Relaxed structures: P63/mmc Zr(0001) on C2/m Lu2Si2O7(110)

12 cells of Zr(0001) on 4 of Lu2Si2O7(110), with [11-20] along [001]; the film is strained by −2.1% and −3.7% in the plane and +2.0% along its normal. The learned potential PET-MAD placed the film on the substrate, for up to three pairs of terminations. DFT then relaxed up to 6 Å on each side of the interface, with the rest of the substrate held and the rest of the film rigid, and the same atoms of each slab alone.

The interface (Lu32O112Si32Zr60), relaxed in r2SCAN+rVV10:
236
Lattice="-9.3987 0 0 -3.2907 -10.9192 0 0 0 46.08" pbc="T T F"
O -8.382 -8.24 6.762
O -3.683 -8.24 6.762
O -9.086 -2.78 6.762
O -4.387 -2.78 6.762
O -9.932 -10.554 7.018
O -5.233 -10.554 7.018
O -10.637 -5.094 7.018
O -5.937 -5.094 7.018
Lu -6.888 -6.922 7.419
Lu -2.188 -6.922 7.419
Lu -7.592 -1.463 7.419
Lu -2.893 -1.463 7.419
Si -9.225 -9.268 7.676
Si -4.526 -9.268 7.676
Si -9.929 -3.809 7.676
Si -5.23 -3.809 7.676
O -10.343 -8.287 8.437
O -5.644 -8.287 8.437
O -6.348 -2.828 8.437
O -1.648 -2.828 8.437
O -8.268 -9.795 8.927
O -3.568 -9.795 8.927
O -8.972 -4.335 8.927
O -4.272 -4.335 8.927
O -7.577 -6.572 9.368
O -2.878 -6.572 9.368
O -8.282 -1.112 9.368
O -3.582 -1.112 9.368
Si -12.449 -10.835 10.06
Si -7.75 -10.835 10.06
Si -8.454 -5.375 10.06
Si -3.755 -5.375 10.06
Lu -10.831 -7.928 10.528
Lu -6.132 -7.928 10.528
Lu -6.837 -2.468 10.528
Lu -2.137 -2.468 10.528
O -9.697 -6.052 10.854
O -4.997 -6.052 10.854
O -5.702 -0.593 10.854
O -1.002 -0.593 10.854
O -11.541 -9.92 11.057
O -6.842 -9.92 11.057
O -7.546 -4.461 11.057
O -2.847 -4.461 11.057
O -9.408 -8.656 12.138
O -4.709 -8.656 12.138
O -10.113 -3.196 12.138
O -5.413 -3.196 12.138
O -7.274 -6.996 12.157
O -2.574 -6.996 12.157
O -7.978 -1.536 12.157
O -3.279 -1.536 12.157
Lu -10.103 -10.664 12.575
Lu -5.404 -10.664 12.575
Lu -10.807 -5.204 12.575
Lu -6.108 -5.204 12.575
Si -8.481 -7.646 13.023
Si -3.782 -7.646 13.023
Si -9.185 -2.186 13.023
Si -4.486 -2.186 13.023
O -9.408 -6.513 13.745
O -4.709 -6.513 13.745
O -5.413 -1.054 13.745
O -0.714 -1.054 13.745
O -7.753 -8.517 14.185
O -3.054 -8.517 14.185
O -8.458 -3.057 14.185
O -3.758 -3.057 14.185
O -10.798 -10.521 14.625
O -6.098 -10.521 14.625
O -6.803 -5.061 14.625
O -2.103 -5.061 14.625
Si -11.725 -9.388 15.347
Si -7.026 -9.388 15.347
Si -7.73 -3.929 15.347
Si -3.031 -3.929 15.347
Lu -10.103 -6.37 15.795
Lu -5.404 -6.37 15.795
Lu -6.108 -0.91 15.795
Lu -1.409 -0.91 15.795
O -8.233 -10.038 16.213
O -3.534 -10.038 16.213
O -10.798 -8.378 16.232
O -6.098 -8.378 16.232
O -8.938 -4.578 16.213
O -4.238 -4.578 16.213
O -6.803 -2.919 16.232
O -2.103 -2.919 16.232
O -8.704 -7.127 17.379
O -4.005 -7.127 17.379
O -6.569 -5.467 17.398
O -1.87 -5.467 17.398
O -9.408 -1.667 17.379
O -4.709 -1.667 17.379
O -7.274 -0.008 17.398
O -2.574 -0.008 17.398
Lu -9.399 -9.135 17.816
Lu -4.699 -9.135 17.816
Lu -10.103 -3.676 17.816
Lu -5.404 -3.676 17.816
Si -7.777 -6.117 18.264
Si -3.078 -6.117 18.264
Si -8.481 -0.657 18.264
Si -3.782 -0.657 18.264
O -8 -10.444 18.986
O -3.3 -10.444 18.986
O -8.704 -4.984 18.986
O -4.005 -4.984 18.986
O -7.049 -6.988 19.426
O -2.35 -6.988 19.426
O -7.753 -1.529 19.426
O -3.054 -1.529 19.426
O -10.093 -8.992 19.866
O -5.394 -8.992 19.866
O -6.098 -3.532 19.866
O -1.399 -3.532 19.866
Si -11.021 -7.86 20.588
Si -6.321 -7.86 20.588
Si -7.026 -2.4 20.588
Si -2.326 -2.4 20.588
Lu -8.694 -10.301 21.037
Lu -3.995 -10.301 21.037
Lu -9.399 -4.841 21.037
Lu -4.699 -4.841 21.037
O -7.529 -8.509 21.454
O -2.829 -8.509 21.454
O -10.093 -6.85 21.473
O -5.394 -6.85 21.473
O -8.233 -3.05 21.454
O -3.534 -3.05 21.454
O -6.098 -1.39 21.473
O -1.399 -1.39 21.473
O -8.021 -5.573 22.608
O -3.287 -5.594 22.575
O -8.691 -0.142 22.617
O -4.023 -0.105 22.552
O -9.81 -9.438 22.699
O -5.142 -9.427 22.702
O -10.527 -3.959 22.663
O -5.846 -3.952 22.697
Lu -3.986 -7.602 23.029
Lu -4.676 -2.122 23.025
Lu -8.673 -7.602 23.075
Lu -9.388 -2.153 23.081
Si -11.049 -10.078 23.523
Si -6.398 -10.071 23.51
Si -7.091 -4.591 23.528
Si -2.36 -4.612 23.485
O -11.931 -8.873 24.171
O -3.247 -3.428 24.162
O -7.276 -8.92 24.272
O -7.973 -3.433 24.275
O -6.459 -5.606 24.635
O -2.521 -0.234 24.577
O -1.724 -5.543 24.655
O -7.155 -0.08 24.738
O -4.591 -7.378 25.088
O -5.245 -1.861 25.099
O -9.334 -7.369 25.159
O -0.646 -1.94 25.163
Si -5.53 -6.25 25.798
Si -1.636 -0.809 25.809
Si -10.29 -6.246 25.859
Si -6.21 -0.793 25.861
Lu -3.195 -8.614 26.182
Lu -3.878 -3.174 26.17
Lu -7.97 -8.582 26.352
Lu -8.647 -3.115 26.377
O -4.024 -10.558 26.46
O -4.591 -5.143 26.506
O -8.633 -10.618 26.698
O -9.35 -5.162 26.651
O -6.561 -6.95 26.853
O -11.385 -6.867 26.892
O -7.15 -1.571 26.943
O -2.704 -1.444 26.875
Zr -7.515 -5.573 28.514
Zr -7.356 -10.869 28.658
Zr -4.138 -10.53 28.674
Zr -4.225 -5.189 28.744
Zr -10.475 -5.088 28.691
Zr -10.526 -10.658 28.754
Zr -5.794 -8.146 28.885
Zr -6.049 -2.799 28.882
Zr -2.466 -2.514 28.929
Zr -2.482 -7.88 29.017
Zr -8.833 -8.121 29.457
Zr -8.883 -2.517 29.456
Zr -5.875 -6.22 31.23
Zr -5.688 -0.743 31.21
Zr -2.467 -0.687 31.313
Zr -2.623 -6.126 31.393
Zr -8.953 -5.984 31.436
Zr -4.198 -3.4 31.431
Zr -4.195 -8.851 31.517
Zr -8.765 -0.588 31.534
Zr -7.273 -9.024 31.599
Zr -10.524 -8.943 31.607
Zr -7.201 -3.509 31.606
Zr -1.142 -3.461 31.634
Zr -10.543 -10.668 34.15
Zr -7.41 -10.668 34.15
Zr -4.277 -10.668 34.15
Zr -8.937 -7.938 34.15
Zr -5.804 -7.938 34.15
Zr -2.671 -7.938 34.15
Zr -10.464 -5.208 34.15
Zr -7.331 -5.208 34.15
Zr -4.198 -5.208 34.15
Zr -8.858 -2.478 34.15
Zr -5.725 -2.478 34.15
Zr -2.592 -2.478 34.15
Zr -10.496 -8.856 36.794
Zr -7.363 -8.856 36.794
Zr -4.23 -8.856 36.794
Zr -8.89 -6.126 36.794
Zr -5.757 -6.126 36.794
Zr -2.624 -6.126 36.794
Zr -10.417 -3.396 36.794
Zr -7.284 -3.396 36.794
Zr -4.152 -3.396 36.794
Zr -8.812 -0.666 36.794
Zr -5.679 -0.666 36.794
Zr -2.546 -0.666 36.794
Zr -10.592 -10.644 39.255
Zr -7.459 -10.644 39.255
Zr -4.326 -10.644 39.255
Zr -8.986 -7.914 39.255
Zr -5.853 -7.914 39.255
Zr -2.72 -7.914 39.255
Zr -10.513 -5.184 39.255
Zr -7.38 -5.184 39.255
Zr -4.247 -5.184 39.255
Zr -8.907 -2.454 39.255
Zr -5.774 -2.454 39.255
Zr -2.641 -2.454 39.255

The strained slab of P63/mmc Zr(0001) alone (Zr60), relaxed in r2SCAN+rVV10:
60
Lattice="-9.3987 0 0 -3.2907 -10.9192 0 0 0 24" pbc="T T F"
Zr -4.302 -10.772 7.148
Zr -5.813 -8.05 7.148
Zr -8.958 -8.029 7.127
Zr -7.36 -5.334 7.145
Zr -4.233 -5.3 7.149
Zr -8.878 -2.572 7.145
Zr -5.748 -2.577 7.147
Zr -10.553 -10.75 7.16
Zr -7.44 -10.781 7.152
Zr -2.685 -8.038 7.172
Zr -10.477 -5.288 7.157
Zr -2.606 -2.575 7.154
Zr -10.492 -8.953 9.615
Zr -7.379 -8.961 9.595
Zr -4.237 -8.968 9.618
Zr -8.907 -6.239 9.613
Zr -5.768 -6.239 9.601
Zr -2.639 -6.221 9.606
Zr -10.421 -3.492 9.617
Zr -7.293 -3.514 9.598
Zr -4.159 -3.497 9.609
Zr -8.816 -0.77 9.605
Zr -5.691 -0.782 9.616
Zr -2.555 -0.766 9.613
Zr -10.585 -10.728 12.28
Zr -7.452 -10.728 12.28
Zr -4.319 -10.728 12.28
Zr -8.979 -7.998 12.28
Zr -5.846 -7.998 12.28
Zr -2.713 -7.998 12.28
Zr -10.506 -5.269 12.28
Zr -7.373 -5.269 12.28
Zr -4.24 -5.269 12.28
Zr -8.9 -2.539 12.28
Zr -5.767 -2.539 12.28
Zr -2.634 -2.539 12.28
Zr -10.538 -8.916 14.924
Zr -7.405 -8.916 14.924
Zr -4.272 -8.916 14.924
Zr -8.932 -6.186 14.924
Zr -5.799 -6.186 14.924
Zr -2.666 -6.186 14.924
Zr -7.326 -3.457 14.924
Zr -4.193 -3.457 14.924
Zr -1.06 -3.457 14.924
Zr -8.853 -0.727 14.924
Zr -5.72 -0.727 14.924
Zr -2.587 -0.727 14.924
Zr -10.633 -10.704 17.385
Zr -7.501 -10.704 17.385
Zr -4.368 -10.704 17.385
Zr -9.027 -7.974 17.385
Zr -5.895 -7.974 17.385
Zr -2.762 -7.974 17.385
Zr -10.555 -5.244 17.385
Zr -7.422 -5.244 17.385
Zr -4.289 -5.244 17.385
Zr -8.949 -2.514 17.385
Zr -5.816 -2.514 17.385
Zr -2.683 -2.514 17.385
